Relaxed point defects in LiMgCuSnS4 (I-4)

Each is one defect in a periodic cell, named by the atoms that it adds and removes. Nearby atoms may have rearranged, and its site needn't be the most stable one. Unless it was free, the lattice is the bulk crystal's, which may come from another functional.

Cu in place of one S atom (Cu7Li6Mg6S23Sn6, charge -3), relaxed in r2SCAN:
48
Lattice="2.7554 -8.2661 -5.5979 2.7554 8.2661 -5.5979 8.2661 -2.7554 5.5979" pbc="T T T"
Cu 5.43 -2.872 -8.542
Cu 5.374 2.461 -8.444
S 6.827 -1.486 -7.329
S 4.169 -4.123 -7.035
S 4.382 1.333 -6.759
Li 8.171 -2.509 -5.655
Mg 5.624 -5.46 -5.614
Mg 10.678 0.046 -5.634
Li 2.757 -2.875 -5.472
Mg 5.985 -0.043 -5.546
Li 2.796 2.659 -5.505
Mg 5.598 5.317 -5.548
S 8.375 -0.22 -4.616
S 4.085 -6.829 -4.299
S 7.037 -4.026 -4.182
S 4.288 -1.182 -4.153
S 4.16 4.03 -4.081
S 12.379 -4.095 -4.039
Cu 7.963 1.877 -3.939
Sn 5.49 -8.316 -3.041
Cu 8.466 -5.372 -2.871
Sn 5.592 -2.661 -2.778
Sn 5.765 2.581 -2.836
Sn 10.859 -2.509 -2.707
Cu 2.787 -0.041 -2.653
Cu 8.084 5.403 -2.666
Cu 8.542 -0.124 -2.339
S 6.984 -6.839 -1.816
S 3.942 -4.127 -1.806
S 9.437 -9.767 -1.391
S 4.176 1.332 -1.37
S 9.814 1.451 -1.396
S 9.622 -4.248 -1.234
S 1.572 -1.361 -1.191
S 7.06 -1.446 -1.244
S 6.808 4.207 -1.19
Li 5.505 -5.428 -0.751
Li 5.568 -0.007 0.017
Mg 8.382 2.807 0.038
Li 10.965 5.425 0.018
Mg 8.03 -3.19 0.312
S 5.935 -4.295 1.188
S 9.633 -7.267 1.354
S 4.248 -1.473 1.384
S 6.942 1.378 1.437
S 9.557 -1.591 1.551
Sn 8.479 -5.292 2.562
Sn 8.206 -0.095 2.9

Cu in place of one Mg atom (Cu7Li6Mg5S24Sn6, charge -1), relaxed in r2SCAN:
48
Lattice="2.7554 -8.2661 -5.5979 2.7554 8.2661 -5.5979 8.2661 -2.7554 5.5979" pbc="T T T"
Cu 5.539 -2.718 -8.357
Cu 5.489 2.718 -8.355
Sn 8.206 -0.032 -8.346
S 4.166 -4.086 -7.039
S 6.778 -1.365 -6.952
S 4.243 1.369 -6.956
Mg 5.527 -5.514 -5.596
Li 2.781 -2.721 -5.587
Li 8.233 -2.728 -5.611
Cu 5.513 0.007 -5.59
Mg 11.011 0.001 -5.594
Li 2.794 2.73 -5.608
Li 8.229 2.72 -5.606
Mg 5.506 5.499 -5.596
S 4.085 -6.858 -4.158
S 12.456 -4.161 -4.152
S 6.934 -4.15 -4.155
S 4.143 -1.274 -4.245
S 6.883 1.277 -4.236
S 9.607 -1.356 -4.146
S 4.079 4.162 -4.143
Cu 8.26 -5.504 -2.797
Sn 5.476 -2.702 -2.847
Sn 11.076 -2.721 -2.753
Cu 2.791 -0.033 -2.836
Cu 8.243 0.029 -2.831
Sn 5.541 2.704 -2.849
Sn 11.02 2.747 -2.804
Cu 8.249 5.503 -2.799
S 4.105 -4.168 -1.456
S 1.414 -1.327 -1.458
S 4.104 1.32 -1.453
S 9.609 -9.699 -1.446
S 6.915 -6.842 -1.449
S 9.623 -4.184 -1.447
S 6.915 -1.32 -1.447
S 9.608 1.321 -1.444
S 6.9 4.175 -1.444
Mg 8.254 -2.765 -0.019
Li 0.006 -0.003 0.002
Li 5.498 -0.008 -0.002
Mg 8.264 2.77 0.002
S 9.704 -6.922 1.443
S 6.825 -4.12 1.432
S 9.686 -1.416 1.433
S 6.837 1.403 1.437
S 4.16 -1.401 1.45
Sn 8.272 -0.002 2.796

Cu in place of one Sn atom (Cu7Li6Mg6S24Sn5, charge -3), relaxed in r2SCAN:
48
Lattice="2.7554 -8.2661 -5.5979 2.7554 8.2661 -5.5979 8.2661 -2.7554 5.5979" pbc="T T T"
Cu 5.584 -2.822 -8.475
Sn 8.257 -0.025 -8.409
Cu 5.504 2.744 -8.392
S 6.816 -1.401 -7.05
S 4.191 -4.061 -7.018
S 4.15 1.417 -7.032
Mg 5.619 -5.581 -5.701
Li 8.292 -2.78 -5.674
Li 2.762 -2.77 -5.591
Mg 10.99 -0.036 -5.609
Mg 5.592 0.095 -5.507
Li 8.211 2.708 -5.527
Li 2.803 2.819 -5.526
Mg 5.438 5.447 -5.505
S 4.1 -6.841 -4.174
S 6.932 -4.153 -4.164
S 12.45 -4.198 -4.168
S 4.083 -1.346 -4.179
S 9.568 -1.346 -4.136
S 6.903 1.433 -4.125
S 4.128 4.092 -4.136
Cu 8.187 0.073 -2.862
Cu 8.271 -5.513 -2.81
Sn 11.04 -2.761 -2.833
Sn 5.497 -2.75 -2.803
Cu 5.52 2.771 -2.794
Cu 2.849 0.075 -2.722
Sn 10.992 2.733 -2.748
Cu 8.186 5.431 -2.722
S 9.611 -9.7 -1.463
S 6.916 -6.837 -1.453
S 1.456 -1.331 -1.477
S 4.209 1.369 -1.48
S 6.82 4.161 -1.458
S 4.092 -4.177 -1.437
S 9.621 -4.185 -1.438
S 6.927 -1.345 -1.439
S 9.575 1.288 -1.419
Li 5.457 0.044 -0.062
Mg 8.175 2.828 -0.102
Mg 8.266 -2.758 0.018
Li 0.018 -0.023 -0.021
S 9.666 -6.936 1.429
S 4.199 -1.409 1.442
S 9.702 -1.418 1.447
S 6.85 1.407 1.426
S 6.844 -4.104 1.454
Sn 8.295 0.025 2.802

Cu in place of one Sn atom (Cu7Li6Mg6S24Sn5, charge -2, atomic moments summing to 0.9 μB), relaxed in r2SCAN:
48
Lattice="2.7554 -8.2661 -5.5979 2.7554 8.2661 -5.5979 8.2661 -2.7554 5.5979" pbc="T T T"
Cu 5.602 -2.849 -8.47
Sn 8.258 -0.024 -8.407
Cu 5.507 2.751 -8.392
S 4.178 -4.074 -7.023
S 6.83 -1.411 -7.034
S 4.146 1.424 -7.043
Mg 5.587 -5.575 -5.664
Li 8.304 -2.808 -5.674
Li 2.761 -2.761 -5.594
Mg 10.996 -0.02 -5.606
Li 8.236 2.738 -5.553
Mg 5.563 0.091 -5.521
Li 2.776 2.792 -5.549
Mg 5.469 5.435 -5.514
S 4.088 -6.852 -4.163
S 6.934 -4.153 -4.163
S 4.079 -1.34 -4.173
S 12.467 -4.203 -4.15
S 9.558 -1.341 -4.144
S 6.885 1.484 -4.142
S 4.135 4.046 -4.145
Cu 8.176 0.1 -2.887
Cu 8.266 -5.516 -2.809
Sn 11.033 -2.761 -2.825
Sn 5.502 -2.744 -2.812
Sn 11.008 2.75 -2.769
Cu 5.515 2.775 -2.789
Cu 2.83 0.065 -2.714
Cu 8.206 5.436 -2.716
S 6.911 -6.839 -1.451
S 1.448 -1.35 -1.45
S 6.916 -1.321 -1.45
S 4.175 1.393 -1.478
S 6.863 4.121 -1.462
S 9.616 -9.696 -1.446
S 4.106 -4.175 -1.448
S 9.615 -4.181 -1.445
S 9.593 1.305 -1.442
Li 5.443 0.053 -0.059
Mg 8.206 2.803 -0.063
Mg 8.261 -2.745 0.002
Li 0.017 -0.022 -0.013
S 9.672 -6.925 1.432
S 4.197 -1.412 1.449
S 6.848 1.396 1.437
S 6.854 -4.095 1.451
S 9.692 -1.421 1.45
Sn 8.286 0.01 2.803

Mg in place of one S atom (Cu6Li6Mg7S23Sn6, charge +2), relaxed in r2SCAN:
48
Lattice="2.7554 -8.2661 -5.5979 2.7554 8.2661 -5.5979 8.2661 -2.7554 5.5979" pbc="T T T"
Li 5.519 -0.017 -11.164
Cu 5.468 -2.746 -8.324
S 4.103 -4.057 -7.002
S 6.922 -1.475 -7.024
S 4.12 1.512 -7.039
Mg 5.384 -0.121 -5.833
Mg 5.468 -5.47 -5.573
Li 8.279 -2.838 -5.613
Mg 5.486 5.475 -5.536
S 9.578 -1.367 -4.197
S 4.072 -1.237 -4.176
S 3.93 4.21 -4.162
S 4.107 -6.906 -4.138
S 6.928 -4.147 -4.126
S 12.457 -4.133 -4.09
Sn 5.297 2.491 -3.099
Mg 8.052 2.595 -3.011
Sn 5.483 -2.693 -2.862
Sn 5.549 -8.324 -2.832
Cu 2.824 -5.554 -2.798
Cu 8.253 -5.498 -2.773
Sn 10.996 -2.743 -2.777
Cu 2.711 0.058 -2.798
Cu 8.212 5.502 -2.721
Cu 8.561 -0.343 -2.497
S 6.993 -6.947 -1.462
S 4.086 -4.129 -1.473
S 9.563 1.422 -1.508
S 6.846 4.046 -1.501
S 9.637 -9.77 -1.429
S 9.558 -4.142 -1.417
S 1.465 -1.299 -1.413
S 6.839 -1.25 -1.425
S 3.995 1.347 -1.413
Li 5.92 -5.175 -0.553
Mg 8.331 -8.328 0.003
Li 11.013 -5.437 -0.019
Mg 8.23 -2.671 -0.017
Li 10.939 0.009 0.035
Li 5.42 0.068 0.006
Mg 8.195 2.827 0.162
S 9.809 -6.967 1.399
S 4.225 -1.462 1.426
S 9.634 -1.391 1.448
S 6.873 -4.205 1.465
S 6.789 1.391 1.469
Sn 8.521 -5.537 2.794
Sn 8.228 0.01 2.839

Mg in place of one S atom (Cu6Li6Mg7S23Sn6, charge -2), relaxed in r2SCAN:
48
Lattice="2.7554 -8.2661 -5.5979 2.7554 8.2661 -5.5979 8.2661 -2.7554 5.5979" pbc="T T T"
Cu 5.348 -2.716 -8.484
Cu 5.391 2.484 -8.362
S 6.89 -1.491 -7.264
S 4.163 -4.106 -7.039
S 4.357 1.333 -6.713
Li 8.336 -2.684 -5.811
Mg 5.574 -5.441 -5.575
Mg 10.702 0.22 -5.633
Li 2.807 -2.858 -5.492
Li 13.709 -2.805 -5.548
Mg 5.949 -0.084 -5.509
Li 2.748 2.67 -5.512
Mg 5.641 5.313 -5.504
S 8.335 0.26 -4.64
S 4.063 -6.825 -4.25
S 7.071 -3.999 -4.239
S 4.27 -1.249 -4.108
S 3.999 4.152 -4.105
S 12.289 -3.961 -4.002
Mg 8.278 2.29 -3.123
Sn 5.51 -8.274 -3.007
Sn 5.414 2.452 -3.041
Cu 8.49 -5.324 -2.934
Sn 5.609 -2.731 -2.747
Cu 2.764 -0.08 -2.657
Sn 10.779 -2.424 -2.604
Cu 8.141 5.461 -2.636
Cu 8.828 -0.445 -2.498
S 7.006 -6.743 -1.859
S 4.018 -4.211 -1.688
S 9.814 1.447 -1.454
S 6.92 3.928 -1.418
S 9.416 -9.716 -1.315
S 7.111 -1.408 -1.343
S 4.085 1.314 -1.335
S 9.646 -4.253 -1.247
S 1.594 -1.352 -1.118
Li 5.457 -5.683 -0.485
Li 5.583 -0.023 -0.016
Mg 8.435 2.759 0.144
Mg 8.099 -3.069 0.223
S 6.075 -4.091 1.122
S 9.714 -7.235 1.395
S 4.256 -1.444 1.418
S 6.942 1.353 1.435
S 9.573 -1.567 1.576
Sn 8.718 -5.182 2.531
Sn 8.192 -0.091 2.929

Mg in place of one S atom (Cu6Li6Mg7S23Sn6, charge -4), loosely relaxed in r2SCAN:
48
Lattice="2.7554 -8.2661 -5.5979 2.7554 8.2661 -5.5979 8.2661 -2.7554 5.5979" pbc="T T T"
Sn 8.13 -0.128 -8.458
Cu 5.511 2.657 -8.411
Cu 5.357 -2.611 -8.198
S 4.064 -4.104 -6.947
S 6.771 -1.33 -6.886
S 5.375 2.327 -6.193
Li 8.367 -2.854 -5.814
Mg 10.899 -0.065 -5.598
Li 3.002 2.808 -5.639
Mg 5.656 4.948 -5.61
Li 2.714 -2.685 -5.495
Mg 5.378 -5.461 -5.407
Mg 6.333 0.383 -5.036
S 7.032 -4.093 -4.271
S 9.614 -1.57 -4.259
S 4.263 -0.905 -4.311
S 3.928 -6.978 -4.173
S 12.318 -4.146 -4.054
S 3.865 4.328 -3.949
Cu 8.195 -0.121 -3.169
Mg 8.091 2.397 -3.233
Sn 5.8 -2.324 -3.051
Sn 5.147 2.422 -2.96
Cu 8.24 -5.492 -2.825
Cu 2.731 -0.082 -2.685
Cu 8.15 5.427 -2.727
Sn 11.131 -2.54 -2.465
S 4.167 -3.756 -2.149
S 6.825 -6.915 -1.567
S 9.742 1.385 -1.579
S 6.952 3.872 -1.476
S 9.553 -9.83 -1.445
S 9.467 -4.242 -1.341
S 7.099 -1.194 -1.345
S 1.626 -1.531 -1.211
S 3.874 1.274 -1.14
Li 5.073 -5.427 -0.823
Li 10.999 5.263 -0.005
Mg 7.99 -3.004 0.125
Li 5.417 -0.095 0.056
Mg 8.382 2.651 0.076
S 5.892 -4.028 0.901
S 9.726 -7.137 1.378
S 9.602 -1.551 1.475
S 4.049 -1.539 1.467
S 6.841 1.323 1.474
Sn 8.53 -5.233 2.554
Sn 8.243 -0.09 2.861

Mg in place of one S atom (Cu6Li6Mg7S23Sn6, charge +1, atomic moments summing to 0.7 μB), relaxed in r2SCAN:
48
Lattice="2.7554 -8.2661 -5.5979 2.7554 8.2661 -5.5979 8.2661 -2.7554 5.5979" pbc="T T T"
Cu 5.485 -2.728 -8.364
Cu 5.544 2.687 -8.392
S 4.14 -4.06 -7.045
S 6.906 -1.461 -7.02
S 4.097 1.504 -7.034
Mg 5.396 -0.086 -5.808
Mg 5.456 -5.487 -5.586
Li 8.263 -2.85 -5.616
Li 2.789 8.235 -5.558
Mg 5.508 5.52 -5.532
S 9.568 -1.37 -4.207
S 4.06 -1.234 -4.196
S 3.968 4.217 -4.176
S 4.112 -6.909 -4.119
S 6.897 -4.161 -4.118
S 12.423 -4.141 -4.107
Sn 5.369 2.514 -3.116
Mg 8.163 2.617 -2.984
Sn 5.427 -2.716 -2.862
Sn 5.554 -8.32 -2.822
Sn 10.977 -2.747 -2.78
Cu 2.744 0.089 -2.797
Cu 8.205 -5.507 -2.729
Cu 8.245 5.495 -2.743
Cu 8.519 -0.377 -2.506
S 4.037 -4.147 -1.476
S 6.862 4.059 -1.505
S 9.647 -9.794 -1.423
S 6.955 -6.953 -1.401
S 9.537 -4.132 -1.411
S 6.786 -1.276 -1.447
S 9.43 1.333 -1.403
S 4.048 1.392 -1.427
S 1.559 -1.208 -1.34
Li 5.905 -5.125 -0.562
Li 11.037 -5.447 -0.071
Mg 8.366 -8.333 0.014
Mg 8.189 -2.663 -0.009
Li 10.919 0.039 0.03
Li 5.418 0.07 0.004
Mg 8.153 2.77 0.168
S 9.944 -7.039 1.273
S 6.796 -4.135 1.387
S 9.634 -1.389 1.439
S 4.245 -1.443 1.456
S 6.743 1.381 1.524
Sn 8.612 -5.562 2.803
Sn 8.228 -0.007 2.845

Mg in place of one S atom (Cu6Li6Mg7S23Sn6, charge -3, atomic moments summing to 0.5 μB), loosely relaxed in r2SCAN:
48
Lattice="2.7554 -8.2661 -5.5979 2.7554 8.2661 -5.5979 8.2661 -2.7554 5.5979" pbc="T T T"
Sn 8.133 -0.109 -8.453
Cu 5.454 2.582 -8.419
Cu 5.357 -2.623 -8.242
S 4.065 -4.112 -6.973
S 6.775 -1.336 -6.893
S 5.344 2.261 -6.192
Li 8.326 -2.838 -5.794
Mg 10.93 -0.053 -5.639
Li 2.987 2.753 -5.59
Mg 5.66 4.969 -5.579
Mg 5.395 -5.478 -5.46
Mg 6.29 0.341 -5.087
S 7.018 -4.119 -4.259
S 9.545 -1.475 -4.294
S 4.323 -0.956 -4.293
S 3.948 -6.977 -4.196
S 12.317 -4.118 -4.049
S 3.914 4.28 -3.906
Mg 8.169 2.53 -3.157
Sn 5.721 -2.462 -3.003
Cu 8.431 -0.082 -2.9
Sn 5.26 2.432 -2.941
Cu 8.249 -5.509 -2.812
Cu 2.726 -0.109 -2.713
Cu 8.138 5.471 -2.748
Sn 11.098 -2.492 -2.489
S 4.07 -3.832 -2.121
S 9.568 -9.839 -1.454
S 6.806 -6.899 -1.542
S 9.711 1.403 -1.549
S 9.467 -4.218 -1.361
S 7.039 -1.184 -1.422
S 6.95 3.929 -1.445
S 1.63 -1.53 -1.219
S 3.905 1.282 -1.227
Li 5.039 -5.448 -0.807
Li 5.403 -0.08 0.036
Li 11.009 5.264 -0.014
Li 10.983 -5.447 0.062
Mg 7.98 -2.976 0.085
Mg 8.344 2.673 0.125
S 5.878 -4.001 0.873
S 9.73 -7.141 1.372
S 9.598 -1.559 1.444
S 4.047 -1.504 1.456
S 6.821 1.306 1.477
Sn 8.573 -5.217 2.523
Sn 8.249 -0.102 2.846

Mg in place of one Cu atom (Cu5Li6Mg7S24Sn6, charge +1), relaxed in r2SCAN:
48
Lattice="2.7554 -8.2661 -5.5979 2.7554 8.2661 -5.5979 8.2661 -2.7554 5.5979" pbc="T T T"
Cu 5.502 -2.774 -8.399
Sn 8.303 -0.046 -8.376
S 6.847 -1.443 -7.051
S 4.158 -4.079 -7.03
S 4.089 1.36 -6.99
Mg 5.559 -5.495 -5.646
Li 8.264 -2.764 -5.615
Mg 5.518 -0.041 -5.567
Mg 10.981 -0.014 -5.632
Li 8.297 2.742 -5.561
Mg 5.497 5.542 -5.554
S 4.144 -6.923 -4.226
S 6.952 -4.162 -4.156
S 12.451 -4.172 -4.161
S 9.573 -1.35 -4.166
S 6.943 1.348 -4.178
S 4.08 4.153 -4.164
S 4.071 -1.368 -4.143
Mg 2.754 -5.512 -2.804
Cu 8.269 -5.524 -2.805
Sn 10.965 -2.809 -2.839
Sn 5.566 -2.715 -2.815
Cu 2.763 0.012 -2.795
Cu 8.262 0.01 -2.805
Sn 5.524 2.755 -2.808
Sn 10.977 2.806 -2.771
Cu 8.27 5.512 -2.774
S 6.902 -6.823 -1.452
S 4.127 1.315 -1.456
S 9.616 -9.697 -1.424
S 9.589 -4.197 -1.439
S 4.171 -4.128 -1.378
S 1.423 -1.322 -1.447
S 6.935 -1.302 -1.431
S 9.614 1.32 -1.449
S 6.92 4.183 -1.439
Li 11.033 -5.484 -0.032
Mg 8.274 -2.74 0.012
Li 5.516 0.01 0.002
Li 10.988 0.013 0.032
Mg 8.255 2.74 0
Li 11.006 5.479 -0.031
S 9.63 -6.849 1.381
S 6.825 -4.082 1.441
S 4.215 -1.407 1.447
S 6.835 1.396 1.444
S 9.699 -1.403 1.454
Sn 8.264 -0.002 2.806

Sn in place of one S atom (Cu6Li6Mg6S23Sn7, charge -2), loosely relaxed in r2SCAN:
48
Lattice="2.7554 -8.2661 -5.5979 2.7554 8.2661 -5.5979 8.2661 -2.7554 5.5979" pbc="T T T"
Cu 5.345 -2.794 -8.4
Sn 8.274 -0.119 -8.42
Cu 5.569 2.653 -8.219
S 6.817 -1.564 -7.153
S 3.965 1.329 -7.13
S 4.047 -4.041 -6.974
S 6.801 3.288 -6.343
Mg 5.286 -0.2 -5.82
Li 8.116 -2.806 -5.553
Li 2.823 2.782 -5.581
Mg 5.461 -5.426 -5.495
Mg 11.12 -0.068 -5.547
Mg 5.626 5.249 -5.541
Sn 7.135 1.323 -4.582
S 9.563 -1.378 -4.255
S 3.864 -1.284 -4.283
S 12.392 -4.191 -4.214
S 4.075 -6.905 -4.094
S 3.98 4.206 -4.107
S 6.734 -4.019 -4.049
Cu 8.121 -5.437 -2.894
Sn 10.884 -2.845 -2.892
Sn 5.493 2.694 -2.87
Cu 2.787 0.095 -2.771
Cu 8.633 0.12 -2.793
Cu 8.243 5.488 -2.742
Sn 5.176 -2.601 -2.529
S 7.088 -7.026 -1.561
S 7.031 -1.002 -1.584
S 9.437 -4.163 -1.459
S 9.695 -9.741 -1.427
S 1.623 -1.385 -1.366
S 9.778 1.462 -1.405
S 6.834 4.257 -1.394
S 4.017 1.427 -1.34
Li 6.263 -5.233 -0.317
Mg 8.27 -2.465 -0.108
Li 5.515 0.062 -0.071
Mg 8.208 2.782 -0.104
Li 10.866 -5.476 -0.002
Li 0.101 -0.076 0.007
S 4.241 -1.458 1.389
S 6.812 1.468 1.417
S 9.784 -6.994 1.54
S 7.026 -3.929 1.472
S 9.712 -1.3 1.468
Sn 8.425 -5.412 2.804
Sn 8.228 0.057 2.787

Sn in place of one S atom (Cu6Li6Mg6S23Sn7, charge -1, atomic moments summing to 0.5 μB), relaxed in r2SCAN:
48
Lattice="2.7554 -8.2661 -5.5979 2.7554 8.2661 -5.5979 8.2661 -2.7554 5.5979" pbc="T T T"
Sn 8.301 -0.131 -8.459
Cu 5.365 -2.786 -8.374
Cu 5.544 2.601 -8.281
S 6.856 -1.544 -7.134
S 3.932 1.37 -7.127
S 4.065 -4.024 -6.934
S 6.742 3.229 -6.368
Mg 5.34 -0.144 -5.916
Li 2.753 2.805 -5.569
Mg 5.598 5.238 -5.578
Mg 5.475 -5.417 -5.466
Li 8.101 -2.849 -5.526
Mg 11.151 -0.093 -5.545
Sn 7.285 1.437 -4.584
S 9.583 -1.429 -4.268
S 3.999 -1.137 -4.259
S 12.384 -4.193 -4.179
S 4.079 -6.935 -4.122
S 3.965 4.212 -4.108
S 6.732 -4.038 -3.959
Sn 10.873 -2.873 -2.851
Cu 8.144 -5.484 -2.831
Sn 5.472 2.74 -2.829
Cu 8.255 5.465 -2.788
Cu 8.615 -0.069 -2.734
Cu 2.779 0.11 -2.721
Sn 5.153 -2.553 -2.526
S 9.679 -9.763 -1.452
S 7.037 -7.049 -1.496
S 7.01 -1.062 -1.5
S 9.685 1.442 -1.462
S 9.447 -4.178 -1.397
S 1.581 -1.411 -1.411
S 6.838 4.263 -1.395
S 4.037 1.434 -1.312
Li 6.302 -4.924 -0.823
Mg 8.19 2.788 -0.07
Mg 8.275 -2.497 -0.016
Li 0.078 -0.09 -0.016
Li 5.517 0.07 -0.025
Li 10.95 -5.406 0.069
S 6.936 -4.044 1.394
S 4.239 -1.486 1.355
S 9.807 -6.977 1.518
S 9.706 -1.301 1.512
S 6.809 1.466 1.457
Sn 8.382 -5.448 2.767
Sn 8.236 0.071 2.834

Sn in place of one Li atom (Cu6Li5Mg6S24Sn7, charge +3), loosely relaxed in r2SCAN:
48
Lattice="2.7554 -8.2661 -5.5979 2.7554 8.2661 -5.5979 8.2661 -2.7554 5.5979" pbc="T T T"
Cu 5.546 -2.785 -8.401
Sn 8.337 -0.103 -8.299
S 4.192 1.44 -7.059
S 4.161 -4.031 -7.043
S 6.819 -1.448 -7.033
Mg 5.59 -5.427 -5.668
Li 8.227 -2.783 -5.585
Li 2.755 -2.713 -5.596
Mg 5.495 0.004 -5.559
Li 2.789 2.73 -5.599
Li 8.237 2.75 -5.62
Sn 2.76 8.254 -5.597
Mg 10.968 0.056 -5.549
Mg 5.592 5.423 -5.532
S 9.55 -1.341 -4.185
S 6.953 1.353 -4.163
S 4.075 4.141 -4.171
S 4.093 -6.829 -4.146
S 6.932 -4.163 -4.132
S 12.431 -4.199 -4.144
S 4.06 -1.353 -4.138
Sn 10.905 2.666 -2.867
Cu 2.725 -5.48 -2.803
Cu 8.265 -5.487 -2.793
Sn 5.517 -2.736 -2.792
Cu 2.813 0.022 -2.79
Cu 8.229 -0.012 -2.797
Sn 5.514 2.734 -2.815
Cu 8.224 5.455 -2.802
Sn 10.92 -2.648 -2.72
S 9.597 -9.698 -1.479
S 6.926 -6.817 -1.464
S 4.097 -4.202 -1.479
S 9.614 -4.199 -1.452
S 1.448 -1.337 -1.466
S 6.915 -1.322 -1.425
S 4.124 1.323 -1.419
S 9.606 1.267 -1.426
S 6.878 4.191 -1.429
Mg 8.182 2.688 -0.082
Mg 8.254 -2.765 -0.013
Li 5.536 0.009 -0.008
S 9.703 -6.889 1.425
S 6.808 -4.099 1.438
S 4.23 -1.405 1.448
S 9.73 -1.449 1.436
S 6.824 1.412 1.47
Sn 8.386 0.075 2.694

Sn in place of one Cu atom (Cu5Li6Mg6S24Sn7, charge +3), loosely relaxed in r2SCAN:
48
Lattice="2.7554 -8.2661 -5.5979 2.7554 8.2661 -5.5979 8.2661 -2.7554 5.5979" pbc="T T T"
Cu 5.487 -2.794 -8.413
Sn 5.51 2.761 -8.381
Sn 8.364 -0.106 -8.285
S 6.811 -1.456 -7.059
S 4.144 -4.071 -7.042
S 4.082 1.37 -7.024
Mg 5.59 -5.433 -5.696
Li 2.822 -2.713 -5.664
Mg 10.986 -0.081 -5.67
Li 8.256 -2.779 -5.632
Mg 5.552 -0.048 -5.534
Li 8.314 2.687 -5.519
Mg 5.434 5.567 -5.499
S 4.138 -6.892 -4.19
S 12.466 -4.187 -4.185
S 9.548 -1.334 -4.172
S 6.934 1.354 -4.162
S 4.069 4.137 -4.153
S 6.975 -4.187 -4.141
S 4.054 -1.353 -4.145
Sn 10.896 -2.884 -2.937
Sn 5.635 -2.65 -2.891
Cu 8.304 -5.54 -2.791
Cu 2.773 0.045 -2.801
Cu 8.232 0.009 -2.799
Sn 5.516 2.756 -2.783
Cu 8.269 5.503 -2.782
Sn 10.91 2.876 -2.687
S 9.636 -9.716 -1.453
S 1.451 -1.298 -1.454
S 9.605 1.294 -1.455
S 6.93 -6.81 -1.431
S 9.596 -4.202 -1.422
S 4.165 -4.131 -1.391
S 6.923 -1.293 -1.411
S 4.119 1.31 -1.439
S 6.924 4.188 -1.441
Li 10.977 5.471 -0.06
Mg 8.288 -2.724 0.014
Li 5.506 0.032 0.009
Mg 8.235 2.72 -0.011
Li 10.964 0.057 0.064
S 9.65 -6.862 1.407
S 6.825 -4.082 1.418
S 4.216 -1.404 1.439
S 9.719 -1.4 1.439
S 6.831 1.39 1.442
Sn 8.274 -0.004 2.781

Sn in place of one Cu atom (Cu5Li6Mg6S24Sn7, charge +2, atomic moments summing to 0.7 μB), relaxed in r2SCAN:
48
Lattice="2.7554 -8.2661 -5.5979 2.7554 8.2661 -5.5979 8.2661 -2.7554 5.5979" pbc="T T T"
Cu 5.492 -2.798 -8.412
Sn 5.5 2.754 -8.399
Sn 8.35 -0.108 -8.344
S 6.83 -1.46 -7.064
S 4.156 -4.081 -7.026
S 3.982 1.272 -6.926
Mg 5.605 -5.466 -5.684
Li 2.816 -2.689 -5.671
Mg 10.952 -0.039 -5.66
Li 8.254 -2.774 -5.628
Mg 5.539 -0.073 -5.543
Li 8.337 2.71 -5.522
Mg 5.469 5.577 -5.521
S 4.223 -7.006 -4.294
S 12.443 -4.189 -4.164
S 9.557 -1.35 -4.172
S 6.942 1.354 -4.193
S 4.081 4.148 -4.171
S 6.964 -4.167 -4.145
S 4.074 -1.371 -4.123
Sn 10.892 -2.88 -2.883
Cu 8.268 -5.55 -2.808
Sn 5.637 -2.658 -2.832
Cu 2.777 0.033 -2.795
Cu 8.266 0.034 -2.822
Sn 5.531 2.757 -2.812
Sn 10.922 2.882 -2.741
Cu 8.269 5.515 -2.739
S 6.89 -6.823 -1.458
S 1.438 -1.306 -1.456
S 4.147 1.311 -1.459
S 9.618 1.326 -1.464
S 9.624 -9.698 -1.409
S 9.554 -4.226 -1.427
S 6.971 -1.262 -1.421
S 6.918 4.18 -1.434
S 4.258 -4.055 -1.31
Li 10.972 5.44 -0.057
Mg 8.284 -2.724 0.019
Li 5.519 0.017 0.005
Mg 8.24 2.72 -0.005
Li 10.944 0.053 0.066
S 9.553 -6.749 1.31
S 6.801 -4.042 1.435
S 4.246 -1.424 1.447
S 6.832 1.385 1.449
S 9.705 -1.4 1.463
Sn 8.263 -0.006 2.809
